Relaxed structures from a DFT study of F on O's site next to a vacancy of Zn in ZnO (P63mc)

They can include metastable forms and reference structures, such as a clean host or a free molecule. Learned potentials proposed many of the starting structures, and made any amorphous part.

A periodic cell (FO149Zn149, charge +1, net moment 2 μB), relaxed in HSE06:
299
Lattice="16.2469 0 0 -8.1234 14.0702 0 0 0 15.663" pbc="T T T"
Zn 6.51 1.883 0.018
Zn 9.75 1.877 0
Zn 12.994 1.884 0.014
Zn -1.633 4.688 0.014
Zn 1.623 4.687 0.026
Zn 4.883 4.692 0.016
Zn 8.126 4.692 -0.001
Zn -3.25 7.501 0
Zn 6.499 7.504 -0.001
Zn 9.747 7.501 -0.001
Zn -4.875 10.304 0.018
Zn -1.623 10.315 -0.001
Zn 8.126 10.309 0.016
Zn -3.243 13.128 0.032
Zn 0.003 13.132 -0.001
Zn 6.501 13.135 0.026
O -0.008 1.88 1.986
O 3.264 1.882 2.001
O 6.505 1.877 1.994
O 9.75 1.876 1.982
O 12.996 1.876 1.99
O -1.626 4.691 1.99
O 1.623 4.69 1.998
O 4.877 4.693 1.993
O 8.124 4.69 1.981
O 11.372 4.69 1.98
O -3.248 7.502 1.982
O 0.001 7.503 1.979
O 3.249 7.504 1.979
O 6.498 7.504 1.981
O 9.748 7.503 1.981
O -4.872 10.311 1.994
O -1.623 10.316 1.981
O 1.625 10.317 1.978
O 4.874 10.319 1.979
O 8.122 10.313 1.992
O -6.497 13.116 2.001
O -3.245 13.129 2.004
O 0.002 13.131 1.981
O 3.25 13.131 1.979
O 6.498 13.133 1.998
Zn 1.626 0.937 2.582
Zn 4.877 0.941 2.617
Zn 8.129 0.935 2.612
Zn 11.371 0.935 2.609
Zn 14.627 0.944 2.614
Zn -0.003 3.744 2.614
Zn 3.254 3.75 2.615
Zn 6.503 3.754 2.614
Zn 9.748 3.752 2.606
Zn 12.994 3.754 2.611
Zn -1.623 6.568 2.609
Zn 1.625 6.57 2.611
Zn 4.874 6.57 2.61
Zn 8.123 6.566 2.607
Zn 11.373 6.566 2.606
Zn -3.244 9.376 2.612
Zn 0.002 9.379 2.605
Zn 3.249 9.38 2.605
Zn 6.494 9.378 2.61
Zn 9.748 9.375 2.614
Zn -4.876 12.189 2.617
Zn -1.617 12.189 2.614
Zn 1.626 12.192 2.605
Zn 4.87 12.192 2.611
Zn 8.127 12.191 2.615
O 1.623 0.939 4.595
O 4.879 0.937 4.606
O 8.126 0.936 4.596
O 11.37 0.936 4.594
O 14.619 0.939 4.604
O -0.003 3.754 4.604
O 3.251 3.756 4.604
O 6.501 3.753 4.598
O 9.747 3.752 4.592
O 12.994 3.754 4.595
O -1.625 6.569 4.594
O 1.624 6.571 4.595
O 4.874 6.569 4.595
O 8.123 6.566 4.592
O 11.372 6.566 4.592
O -3.247 9.378 4.596
O 0.001 9.38 4.591
O 3.248 9.38 4.59
O 6.496 9.379 4.595
O 9.748 9.377 4.598
O -4.871 12.19 4.606
O -1.619 12.191 4.598
O 1.625 12.193 4.591
O 4.869 12.192 4.595
O 8.12 12.19 4.604
Zn -0.001 1.876 5.21
Zn 3.25 1.876 5.204
Zn 6.505 1.878 5.215
Zn 9.748 1.878 5.215
Zn 12.99 1.878 5.212
Zn -1.631 4.694 5.212
Zn 1.624 4.697 5.208
Zn 4.879 4.695 5.214
Zn 8.126 4.692 5.216
Zn 11.369 4.692 5.215
Zn -3.251 7.503 5.215
Zn -0.001 7.507 5.215
Zn 3.25 7.507 5.216
Zn 6.5 7.503 5.216
Zn 9.747 7.501 5.216
Zn -4.873 10.311 5.215
Zn -1.622 10.315 5.217
Zn 1.625 10.318 5.213
Zn 4.871 10.316 5.216
Zn 8.122 10.311 5.214
Zn -6.499 13.131 5.204
Zn -3.243 13.128 5.211
Zn 0.004 13.131 5.217
Zn 3.246 13.131 5.215
Zn 6.493 13.129 5.208
O -0.009 1.881 7.219
O 3.253 1.879 7.209
O 6.504 1.879 7.205
O 9.746 1.878 7.203
O 12.988 1.88 7.202
O -1.633 4.696 7.202
O 1.624 4.698 7.201
O 4.879 4.695 7.204
O 8.123 4.692 7.203
O 11.369 4.692 7.202
O -3.253 7.504 7.203
O -0.002 7.506 7.203
O 3.25 7.506 7.203
O 6.499 7.504 7.204
O 9.747 7.503 7.203
O -4.875 10.312 7.205
O -1.625 10.317 7.204
O 1.624 10.318 7.201
O 4.872 10.316 7.203
O 8.122 10.311 7.204
O -6.5 13.127 7.209
O -3.244 13.129 7.203
O 0.001 13.132 7.204
O 3.246 13.133 7.203
O 6.491 13.128 7.201
Zn 1.625 0.937 7.769
Zn 4.888 0.933 7.802
Zn 8.127 0.937 7.822
Zn 11.364 0.937 7.821
Zn 14.599 0.931 7.798
Zn -0.006 3.775 7.798
Zn 3.253 3.767 7.8
Zn 6.502 3.755 7.823
Zn 9.746 3.754 7.823
Zn 12.99 3.756 7.82
Zn -1.628 6.573 7.821
Zn 1.624 6.577 7.821
Zn 4.875 6.571 7.822
Zn 8.123 6.566 7.824
Zn 11.37 6.566 7.823
Zn -3.247 9.377 7.822
Zn 0.001 9.382 7.824
Zn 3.247 9.381 7.823
Zn 6.494 9.377 7.822
Zn 9.747 9.375 7.823
Zn -4.863 12.184 7.802
Zn -1.618 12.19 7.823
Zn 1.624 12.192 7.824
Zn 4.864 12.189 7.821
Zn 8.112 12.183 7.8
O 1.617 0.942 9.806
O 4.873 0.933 9.804
O 8.12 0.936 9.812
O 11.367 0.937 9.81
O 14.609 0.93 9.806
O -0.001 3.767 9.805
O 3.245 3.757 9.802
O 6.494 3.75 9.814
O 9.745 3.753 9.811
O 12.996 3.752 9.811
O -1.627 6.571 9.81
O 1.624 6.572 9.812
O 4.872 6.567 9.812
O 8.122 6.567 9.812
O 11.37 6.567 9.811
O -3.25 9.383 9.812
O 0 9.381 9.812
O 3.247 9.381 9.812
O 6.497 9.381 9.812
O 9.747 9.384 9.814
O -4.87 12.197 9.804
O -1.623 12.193 9.813
O 1.623 12.193 9.812
O 4.868 12.192 9.812
O 8.117 12.195 9.802
Zn -0.021 1.888 10.266
Zn 3.247 1.877 10.322
Zn -6.501 13.133 10.323
Zn 6.504 1.877 10.427
Zn 9.744 1.879 10.429
Zn 12.98 1.881 10.428
Zn -1.638 4.702 10.428
Zn 1.627 4.705 10.419
Zn 4.878 4.697 10.427
Zn 8.123 4.692 10.432
Zn 11.367 4.693 10.432
Zn -3.255 7.506 10.429
Zn -0.004 7.509 10.432
Zn 3.25 7.509 10.432
Zn 6.499 7.503 10.43
Zn 9.746 7.503 10.432
Zn -4.872 10.313 10.427
Zn -1.623 10.315 10.433
Zn 1.624 10.318 10.434
Zn 4.87 10.314 10.432
Zn 8.119 10.311 10.427
Zn -3.239 13.126 10.426
Zn 0.003 13.131 10.433
Zn 3.243 13.133 10.432
Zn 6.486 13.122 10.419
F -0.195 1.988 12.327
O 3.483 2.005 12.332
O -6.494 12.865 12.332
O 6.499 1.878 12.42
O 9.741 1.883 12.417
O 12.98 1.882 12.417
O -1.639 4.702 12.417
O 1.621 4.689 12.414
O 4.873 4.691 12.42
O 8.119 4.691 12.42
O 11.368 4.692 12.419
O -3.26 7.507 12.417
O -0.005 7.501 12.421
O 3.252 7.502 12.421
O 6.501 7.502 12.418
O 9.745 7.507 12.42
O -4.876 10.316 12.42
O -1.627 10.314 12.421
O 1.625 10.317 12.422
O 4.877 10.316 12.421
O 8.122 10.318 12.42
O -3.239 13.126 12.42
O 0.003 13.136 12.421
O 3.249 13.137 12.421
O 6.498 13.135 12.414
Zn 9.745 3.758 13.048
Zn 8.125 6.565 13.048
Zn 11.366 6.566 13.048
Zn 0.002 9.38 13.048
Zn 3.248 9.38 13.048
Zn 1.626 12.192 13.048
Zn 4.965 0.88 13.111
Zn 8.135 0.938 13.052
Zn 11.348 0.941 13.051
Zn 14.495 0.877 13.103
Zn 3.244 3.849 13.109
Zn 6.505 3.757 13.054
Zn 12.985 3.759 13.052
Zn -0.011 3.893 13.103
Zn -1.64 6.585 13.051
Zn 1.624 6.592 13.05
Zn 4.881 6.577 13.051
Zn -3.244 9.37 13.052
Zn 6.492 9.368 13.051
Zn 9.746 9.371 13.055
Zn -4.779 12.144 13.112
Zn 8.036 12.15 13.108
Zn -1.598 12.178 13.054
Zn 4.851 12.181 13.05
O 8.125 0.939 15.033
O 11.377 0.94 15.032
O 14.622 0.942 15.035
O -0.004 3.75 15.035
O 6.499 3.752 15.034
O 9.748 3.752 15.031
O 12.997 3.752 15.033
O -1.624 6.561 15.032
O 1.624 6.555 15.03
O 4.874 6.563 15.032
O 8.122 6.566 15.031
O 11.373 6.566 15.031
O -3.25 9.378 15.033
O 0.001 9.377 15.031
O 3.252 9.378 15.031
O 6.501 9.381 15.032
O 9.748 9.38 15.034
O -1.625 12.194 15.034
O 1.627 12.194 15.031
O 4.883 12.199 15.03
O 1.641 0.928 15.118
O 4.889 0.933 15.054
O 3.252 3.757 15.051
O -4.863 12.183 15.054
O 8.12 12.189 15.051
Zn 0.052 1.846 15.635
Zn 3.221 1.852 15.655
Zn 11.37 4.692 15.66
Zn 0 7.502 15.66
Zn 3.249 7.502 15.66
Zn 1.626 10.317 15.658
Zn 4.875 10.319 15.66
Zn 3.251 13.133 15.66
Zn -6.492 13.168 15.655

A periodic cell (FO149Zn149, net moment 1 μB), relaxed in HSE06:
299
Lattice="16.2469 0 0 -8.1234 14.0702 0 0 0 15.663" pbc="T T T"
Zn 3.239 1.863 0.003
Zn 6.509 1.88 0.014
Zn 9.749 1.877 0.001
Zn 12.992 1.882 0.012
Zn -1.639 4.694 0.019
Zn 1.622 4.684 0.031
Zn 4.886 4.695 0.019
Zn 8.126 4.694 0
Zn 11.368 4.694 -0.001
Zn -3.252 7.505 0
Zn 0 7.502 0.001
Zn 3.25 7.502 0.001
Zn -3.255 13.122 0.006
Zn 6.513 13.129 0.002
O -0.026 1.894 2.005
O 3.28 1.895 2.017
O 6.511 1.879 1.993
O 9.749 1.877 1.985
O 12.99 1.879 1.991
O -1.629 4.696 1.996
O 1.623 4.693 2.004
O 4.88 4.698 1.997
O 8.125 4.691 1.985
O 11.371 4.691 1.984
O -3.249 7.501 1.984
O 0.001 7.504 1.985
O 3.249 7.504 1.985
O 6.498 7.503 1.983
O 9.748 7.501 1.978
O -4.869 10.309 1.976
O -1.62 10.316 1.982
O 1.626 10.317 1.983
O 4.871 10.318 1.98
O 8.119 10.311 1.974
O -6.497 13.112 1.984
O -3.239 13.132 1.989
O 0.005 13.132 1.983
O 3.248 13.133 1.981
O 6.492 13.136 1.984
Zn 1.626 0.936 2.534
Zn 4.882 0.936 2.614
Zn 8.129 0.935 2.613
Zn 11.37 0.935 2.611
Zn 14.62 0.94 2.613
Zn -0.006 3.751 2.624
Zn 3.255 3.755 2.624
Zn 6.503 3.754 2.616
Zn 9.748 3.753 2.61
Zn 12.993 3.754 2.614
Zn -1.626 6.572 2.614
Zn 1.625 6.572 2.617
Zn 4.876 6.573 2.615
Zn 8.124 6.569 2.607
Zn 11.37 6.569 2.606
Zn -3.249 9.381 2.602
Zn 0.002 9.381 2.609
Zn 3.25 9.381 2.608
Zn 6.499 9.382 2.601
Zn 9.748 9.382 2.594
Zn -4.877 12.192 2.588
Zn -1.62 12.191 2.606
Zn 1.627 12.193 2.608
Zn 4.873 12.194 2.604
Zn 8.129 12.193 2.586
O 1.623 0.943 4.564
O 4.883 0.937 4.604
O 8.127 0.937 4.598
O 11.369 0.937 4.597
O 14.615 0.938 4.603
O -0.003 3.759 4.613
O 3.252 3.761 4.612
O 6.502 3.754 4.601
O 9.747 3.752 4.596
O 12.993 3.754 4.6
O -1.626 6.57 4.6
O 1.625 6.572 4.601
O 4.875 6.57 4.6
O 8.123 6.567 4.593
O 11.371 6.567 4.593
O -3.246 9.378 4.589
O 0.002 9.38 4.595
O 3.249 9.38 4.594
O 6.496 9.379 4.588
O 9.748 9.377 4.581
O -4.867 12.189 4.58
O -1.617 12.19 4.592
O 1.626 12.193 4.594
O 4.868 12.191 4.59
O 8.116 12.189 4.579
Zn 0.005 1.87 5.199
Zn 3.245 1.87 5.192
Zn 6.504 1.877 5.219
Zn 9.748 1.878 5.221
Zn 12.992 1.877 5.217
Zn -1.632 4.695 5.22
Zn 1.624 4.696 5.218
Zn 4.88 4.695 5.222
Zn 8.126 4.694 5.221
Zn 11.369 4.694 5.22
Zn -3.253 7.508 5.217
Zn -0.002 7.508 5.222
Zn 3.251 7.508 5.222
Zn 6.502 7.508 5.218
Zn 9.747 7.509 5.215
Zn -4.876 10.317 5.203
Zn -1.625 10.317 5.216
Zn 1.625 10.319 5.218
Zn 4.875 10.317 5.215
Zn 8.125 10.317 5.203
Zn -6.498 13.133 5.17
Zn -3.248 13.125 5.204
Zn 0.001 13.13 5.219
Zn 3.249 13.131 5.218
Zn 6.498 13.126 5.203
O -0.006 1.877 7.205
O 3.252 1.875 7.195
O 6.504 1.879 7.207
O 9.746 1.878 7.208
O 12.988 1.88 7.205
O -1.633 4.696 7.209
O 1.624 4.697 7.209
O 4.879 4.694 7.21
O 8.123 4.693 7.208
O 11.369 4.694 7.206
O -3.253 7.506 7.203
O -0.002 7.505 7.208
O 3.25 7.505 7.209
O 6.499 7.506 7.205
O 9.747 7.506 7.201
O -4.876 10.313 7.188
O -1.625 10.316 7.202
O 1.625 10.318 7.205
O 4.874 10.316 7.201
O 8.124 10.313 7.188
O -6.499 13.126 7.163
O -3.244 13.128 7.19
O 0.001 13.131 7.206
O 3.248 13.132 7.205
O 6.493 13.128 7.19
Zn 1.627 0.917 7.775
Zn 4.882 0.928 7.801
Zn 8.125 0.935 7.828
Zn 11.367 0.935 7.828
Zn 14.607 0.927 7.799
Zn -0.005 3.762 7.802
Zn 3.252 3.754 7.804
Zn 6.503 3.753 7.829
Zn 9.746 3.754 7.829
Zn 12.99 3.755 7.828
Zn -1.631 6.574 7.828
Zn 1.624 6.574 7.828
Zn 4.878 6.572 7.829
Zn 8.125 6.571 7.828
Zn 11.369 6.572 7.828
Zn -3.256 9.385 7.825
Zn -0.002 9.383 7.828
Zn 3.251 9.383 7.828
Zn 6.504 9.385 7.826
Zn 9.748 9.385 7.826
Zn -4.878 12.191 7.805
Zn -1.626 12.191 7.825
Zn 1.624 12.193 7.829
Zn 4.873 12.191 7.824
Zn 8.128 12.191 7.804
O 1.62 0.935 9.78
O 4.876 0.931 9.798
O 8.121 0.935 9.816
O 11.368 0.936 9.816
O 14.609 0.931 9.803
O 3.246 3.748 9.803
O 6.496 3.749 9.819
O -0.002 3.759 9.808
O 9.745 3.753 9.816
O 12.994 3.752 9.816
O -1.628 6.57 9.815
O 1.624 6.567 9.818
O 4.874 6.565 9.817
O 8.124 6.568 9.814
O 11.369 6.569 9.814
O -3.252 9.385 9.809
O 0.001 9.38 9.814
O 3.249 9.379 9.814
O 6.501 9.383 9.81
O 9.747 9.388 9.81
O -4.866 12.197 9.776
O -1.621 12.192 9.811
O 1.625 12.193 9.816
O 4.869 12.192 9.811
O 8.116 12.197 9.776
Zn -0.003 1.866 10.27
Zn 3.233 1.854 10.328
Zn 6.497 1.871 10.431
Zn 9.744 1.877 10.435
Zn 12.988 1.877 10.434
Zn -1.635 4.697 10.431
Zn 1.627 4.694 10.419
Zn 4.874 4.691 10.43
Zn 8.122 4.695 10.438
Zn 11.367 4.696 10.438
Zn -3.257 7.514 10.435
Zn -0.005 7.507 10.437
Zn 3.252 7.507 10.436
Zn 6.502 7.512 10.436
Zn 9.746 7.517 10.438
Zn -4.879 10.338 10.444
Zn -1.629 10.316 10.435
Zn 1.625 10.318 10.438
Zn 4.878 10.316 10.434
Zn 8.127 10.337 10.445
Zn -3.257 13.117 10.43
Zn -0.001 13.128 10.44
Zn 3.25 13.129 10.439
Zn 6.506 13.115 10.425
Zn -6.499 13.121 10.474
F -0.219 2.015 12.323
O 3.489 2.012 12.325
O 6.499 1.875 12.423
O 9.741 1.881 12.422
O 12.981 1.88 12.422
O -1.643 4.707 12.42
O 1.62 4.688 12.416
O 4.87 4.687 12.423
O 8.117 4.691 12.425
O 11.367 4.693 12.424
O -3.256 7.504 12.42
O -0.002 7.498 12.425
O 3.25 7.498 12.425
O 6.495 7.499 12.422
O 9.744 7.508 12.423
O -4.857 10.301 12.421
O -1.616 10.307 12.421
O 1.627 10.314 12.425
O 4.869 10.31 12.421
O 8.105 10.308 12.422
O -6.488 13.004 12.363
O -3.232 13.116 12.416
O 0.003 13.13 12.427
O 3.252 13.132 12.427
O 6.494 13.128 12.411
Zn 8.126 6.573 13.048
Zn 11.365 6.575 13.047
Zn 6.502 9.381 13.05
Zn 9.747 9.403 13.035
Zn -4.907 12.216 13.046
Zn 1.627 12.19 13.05
Zn 4.875 12.178 13.047
Zn 8.171 12.226 13.045
Zn 4.95 0.861 13.099
Zn 8.131 0.932 13.052
Zn 11.353 0.936 13.051
Zn 14.508 0.861 13.095
Zn 3.24 3.843 13.11
Zn 6.503 3.752 13.056
Zn 9.744 3.757 13.05
Zn 12.985 3.756 13.054
Zn -0.015 3.895 13.107
Zn -1.642 6.588 13.054
Zn 1.625 6.588 13.054
Zn 4.882 6.575 13.054
Zn -3.251 9.383 13.051
Zn 0.003 9.378 13.051
Zn 3.25 9.378 13.051
Zn -1.618 12.174 13.051
O 4.893 0.939 15.047
O 8.127 0.939 15.035
O 11.374 0.94 15.034
O 14.615 0.949 15.032
O -0.01 3.763 15.04
O 6.5 3.753 15.038
O 9.747 3.752 15.035
O 12.994 3.754 15.037
O -1.624 6.564 15.037
O 1.624 6.556 15.036
O 4.874 6.564 15.036
O 8.122 6.565 15.034
O 11.373 6.565 15.034
O -3.242 9.374 15.037
O 0.004 9.375 15.036
O 3.249 9.376 15.035
O 6.494 9.376 15.036
O 9.748 9.378 15.027
O -4.859 12.185 15.038
O -1.619 12.193 15.036
O 1.628 12.193 15.035
O 4.877 12.198 15.032
O 8.116 12.19 15.036
O 3.255 3.768 15.054
O 1.637 0.962 15.231
Zn -4.875 10.319 15.649
Zn 8.127 10.324 15.647
Zn -6.492 13.171 15.602
Zn 0.03 1.86 15.65
Zn 6.501 7.506 15.661
Zn 9.747 7.509 15.653
Zn -1.623 10.316 15.66
Zn 1.626 10.318 15.661
Zn 4.876 10.32 15.658
Zn 0.002 13.131 15.661
Zn 3.253 13.132 15.659

A periodic cell (FO149Zn149, charge -1), relaxed in HSE06:
299
Lattice="16.2469 0 0 -8.1234 14.0702 0 0 0 15.663" pbc="T T T"
Zn 9.748 1.877 0.002
Zn 12.989 1.883 0.016
Zn -1.635 4.693 0.016
Zn 1.634 4.679 0.008
Zn 11.368 4.693 0.001
Zn -3.251 7.503 0.002
Zn 0.001 7.502 0.001
Zn 3.248 7.502 0
Zn 6.5 7.503 0
Zn 1.624 10.318 0.002
Zn 4.875 10.32 0
Zn 3.251 13.132 0.001
Zn 6.512 13.129 0.008
O -0.046 1.902 2.015
O 3.287 1.899 1.996
O 6.516 1.879 1.976
O 9.752 1.878 1.988
O 12.985 1.878 1.995
O -1.633 4.699 1.996
O 1.618 4.697 1.991
O 4.882 4.702 1.981
O 8.127 4.692 1.981
O 11.372 4.69 1.988
O -3.25 7.499 1.988
O -0.002 7.505 1.988
O 3.247 7.507 1.987
O 6.5 7.503 1.987
O 9.748 7.499 1.981
O -4.868 10.301 1.976
O -1.62 10.313 1.985
O 1.625 10.318 1.989
O 4.87 10.318 1.987
O 8.117 10.305 1.981
O -6.5 13.087 1.996
O -3.239 13.126 1.977
O 0.006 13.13 1.985
O 3.247 13.132 1.988
O 6.489 13.134 1.991
Zn 1.628 0.936 2.471
Zn 4.88 0.938 2.585
Zn 8.125 0.936 2.605
Zn 11.367 0.935 2.617
Zn 14.616 0.938 2.622
Zn -0.004 3.756 2.622
Zn 3.255 3.753 2.595
Zn 6.498 3.75 2.597
Zn 9.745 3.753 2.61
Zn 12.994 3.753 2.617
Zn -1.626 6.572 2.617
Zn 1.624 6.568 2.611
Zn 4.875 6.568 2.607
Zn 8.124 6.565 2.607
Zn 11.37 6.567 2.61
Zn -3.248 9.379 2.605
Zn 0 9.38 2.612
Zn 3.249 9.38 2.613
Zn 6.497 9.378 2.607
Zn 9.749 9.381 2.597
Zn -4.871 12.188 2.585
Zn -1.623 12.193 2.601
Zn 1.624 12.193 2.612
Zn 4.872 12.193 2.611
Zn 8.125 12.188 2.595
O 1.62 0.94 4.526
O 4.886 0.934 4.578
O 8.127 0.936 4.592
O 11.369 0.937 4.603
O 14.612 0.937 4.61
O -0.005 3.761 4.61
O 3.251 3.765 4.587
O 6.502 3.754 4.585
O 9.747 3.753 4.598
O 12.993 3.754 4.604
O -1.626 6.569 4.603
O 1.623 6.573 4.597
O 4.874 6.57 4.594
O 8.124 6.566 4.595
O 11.371 6.566 4.598
O -3.246 9.377 4.592
O 0.001 9.38 4.599
O 3.248 9.381 4.599
O 6.495 9.377 4.594
O 9.748 9.376 4.585
O -4.865 12.185 4.578
O -1.616 12.189 4.587
O 1.625 12.193 4.599
O 4.867 12.191 4.597
O 8.113 12.186 4.587
Zn 0.016 1.866 5.188
Zn 3.241 1.868 5.158
Zn 6.497 1.876 5.208
Zn 9.743 1.877 5.224
Zn 12.993 1.878 5.225
Zn -1.629 4.692 5.225
Zn 1.63 4.693 5.212
Zn 4.877 4.689 5.21
Zn 8.119 4.69 5.22
Zn 11.367 4.693 5.225
Zn -3.253 7.507 5.224
Zn 0 7.506 5.225
Zn 3.251 7.504 5.221
Zn 6.499 7.504 5.221
Zn 9.746 7.507 5.22
Zn -4.876 10.319 5.208
Zn -1.627 10.319 5.219
Zn 1.624 10.318 5.224
Zn 4.875 10.316 5.221
Zn 8.125 10.316 5.21
Zn -6.496 13.143 5.158
Zn -3.248 13.131 5.197
Zn -0.002 13.133 5.219
Zn 3.248 13.131 5.225
Zn 6.498 13.126 5.212
O 0 1.876 7.194
O 3.252 1.875 7.151
O 6.502 1.88 7.191
O 9.744 1.877 7.209
O 12.99 1.879 7.213
O -1.632 4.695 7.213
O 1.624 4.696 7.197
O 4.879 4.692 7.193
O 8.121 4.691 7.206
O 11.368 4.692 7.211
O -3.253 7.506 7.209
O -0.001 7.505 7.211
O 3.25 7.505 7.207
O 6.498 7.504 7.205
O 9.745 7.505 7.206
O -4.876 10.313 7.191
O -1.625 10.318 7.204
O 1.624 10.318 7.21
O 4.874 10.316 7.207
O 8.124 10.313 7.193
O -6.497 13.129 7.151
O -3.245 13.129 7.178
O 0 13.132 7.204
O 3.247 13.132 7.21
O 6.493 13.129 7.197
Zn 1.646 0.925 7.783
Zn 4.868 0.937 7.805
Zn 8.113 0.939 7.833
Zn 11.365 0.937 7.835
Zn 14.619 0.932 7.804
Zn 3.253 3.739 7.806
Zn 6.493 3.748 7.833
Zn 0.003 3.758 7.804
Zn 9.741 3.753 7.835
Zn 12.992 3.755 7.835
Zn -1.628 6.573 7.835
Zn 1.627 6.566 7.832
Zn 4.875 6.56 7.832
Zn 8.121 6.567 7.834
Zn 11.368 6.571 7.835
Zn -3.256 9.388 7.833
Zn -0.004 9.383 7.834
Zn 3.25 9.379 7.832
Zn 6.505 9.382 7.832
Zn 9.749 9.386 7.833
Zn -4.877 12.199 7.805
Zn -1.633 12.198 7.829
Zn 1.62 12.195 7.834
Zn 4.875 12.192 7.832
Zn 8.136 12.197 7.806
O 1.631 0.934 9.765
O 4.877 0.927 9.773
O 8.118 0.938 9.814
O 11.368 0.938 9.82
O 14.616 0.936 9.806
O 6.493 3.748 9.815
O -0.001 3.757 9.806
O 3.244 3.756 9.774
O 9.744 3.754 9.819
O 12.994 3.753 9.822
O -1.628 6.569 9.82
O 1.623 6.569 9.817
O 4.874 6.563 9.814
O 8.123 6.566 9.817
O 11.369 6.568 9.819
O -3.252 9.384 9.814
O -0.001 9.38 9.819
O 3.248 9.38 9.817
O 6.501 9.381 9.814
O 9.749 9.387 9.815
O -4.863 12.196 9.772
O -1.621 12.192 9.811
O 1.624 12.194 9.819
O 4.87 12.193 9.817
O 8.117 12.196 9.774
Zn 0.024 1.862 10.275
Zn 9.735 1.876 10.441
Zn 12.994 1.876 10.437
Zn -1.627 4.693 10.437
Zn 1.644 4.684 10.425
Zn 4.857 4.673 10.449
Zn 8.11 4.688 10.445
Zn 11.365 4.694 10.445
Zn -3.256 7.515 10.441
Zn 0 7.505 10.444
Zn 3.255 7.501 10.439
Zn 6.497 7.505 10.441
Zn 9.743 7.516 10.445
Zn -1.631 10.323 10.443
Zn 1.624 10.318 10.442
Zn 4.879 10.314 10.439
Zn 8.129 10.341 10.449
Zn -3.261 13.138 10.436
Zn -0.007 13.134 10.443
Zn 3.248 13.131 10.444
Zn 6.513 13.118 10.425
Zn 3.242 1.862 10.477
Zn 6.471 1.865 10.451
Zn -4.879 10.347 10.451
Zn -6.49 13.145 10.477
F -0.244 2.016 12.321
O 6.53 1.868 12.426
O 9.749 1.879 12.426
O 12.979 1.879 12.425
O 3.41 1.977 12.354
O -1.637 4.704 12.425
O 1.626 4.703 12.413
O 4.885 4.726 12.425
O 8.12 4.691 12.428
O 11.369 4.692 12.43
O -3.252 7.501 12.426
O 0.002 7.501 12.431
O 3.25 7.512 12.425
O 6.497 7.504 12.425
O 9.745 7.506 12.428
O -4.852 10.295 12.426
O -1.614 10.312 12.427
O 1.626 10.317 12.428
O 4.867 10.313 12.425
O 8.098 10.29 12.425
O -6.506 12.942 12.354
O -3.229 13.12 12.416
O 0.011 13.125 12.427
O 3.252 13.131 12.431
O 6.488 13.124 12.413
Zn 4.83 0.938 13.037
Zn 3.255 3.718 13.049
Zn 6.477 3.738 13.035
Zn 9.738 3.754 13.05
Zn 8.12 6.568 13.047
Zn 11.366 6.573 13.05
Zn 9.749 9.405 13.035
Zn -4.897 12.232 13.037
Zn -1.627 12.195 13.049
Zn 8.156 12.206 13.049
Zn 8.121 0.933 13.052
Zn 11.352 0.936 13.054
Zn 14.507 0.859 13.095
Zn 12.99 3.756 13.055
Zn 0.011 3.891 13.095
Zn -1.634 6.584 13.054
Zn 1.638 6.575 13.052
Zn 4.877 6.572 13.055
Zn -3.246 9.384 13.052
Zn 0.003 9.38 13.054
Zn 3.248 9.381 13.055
Zn 6.495 9.374 13.055
Zn 1.626 12.191 13.054
Zn 4.872 12.178 13.052
O 4.895 0.933 15.036
O 8.137 0.934 15.041
O 11.374 0.938 15.04
O 14.606 0.945 15.034
O -0.015 3.762 15.034
O 3.253 3.774 15.041
O 6.502 3.754 15.031
O 9.75 3.752 15.038
O 12.994 3.753 15.04
O -1.625 6.564 15.04
O 1.622 6.563 15.039
O 4.874 6.575 15.043
O 8.123 6.566 15.036
O 11.374 6.564 15.038
O -3.24 9.37 15.041
O 0.004 9.376 15.041
O 3.248 9.381 15.042
O 6.49 9.375 15.043
O 9.748 9.375 15.031
O -4.86 12.177 15.036
O -1.615 12.188 15.038
O 1.63 12.192 15.041
O 4.875 12.198 15.039
O 8.106 12.179 15.041
O 1.616 0.943 15.353
Zn 3.242 1.866 15.609
Zn 6.499 1.875 15.647
Zn -4.873 10.318 15.647
Zn -6.494 13.143 15.609
Zn -3.256 13.135 15.646
Zn 0.01 1.87 15.656
Zn 4.877 4.69 15.653
Zn 8.12 4.689 15.655
Zn 9.747 7.507 15.655
Zn -1.624 10.318 15.66
Zn 8.125 10.315 15.653
Zn 0 13.131 15.66
